Relaxed surfaces of IrB2 (C2/m)

Miller indices refer to the conventional cell with roughly a = 5.0 Å, b = 3.1 Å, c = 4.0 Å, beta = 116.0°. A slab's termination, or an adsorbate's site, needn't be the most stable one. Unless it was free, the lattice is the bulk crystal's, which may come from another functional.

A (110) slab (12 B and 6 Ir atoms), relaxed in r2SCAN:
18
Lattice="2.9556 0 0 -1.4509 3.7179 0 0 0 28.1314" pbc="T T F"
B 0.31 0.762 7.377
Ir 1.801 2.352 7.579
B 1.784 0.198 7.963
B 1.801 2.694 9.712
Ir 1.783 0.553 10.244
B 0.316 2.18 10.674
B 0.336 3.335 12.263
Ir 0.319 1.271 12.687
B 1.807 2.901 13.327
B 0.31 0.232 14.804
Ir 1.797 1.862 15.444
B 0.33 3.516 15.868
B 1.8 0.953 17.458
Ir 0.334 2.58 17.888
B 0.316 0.439 18.42
B 0.333 2.935 20.168
Ir 0.316 0.781 20.553
B 1.807 2.371 20.754
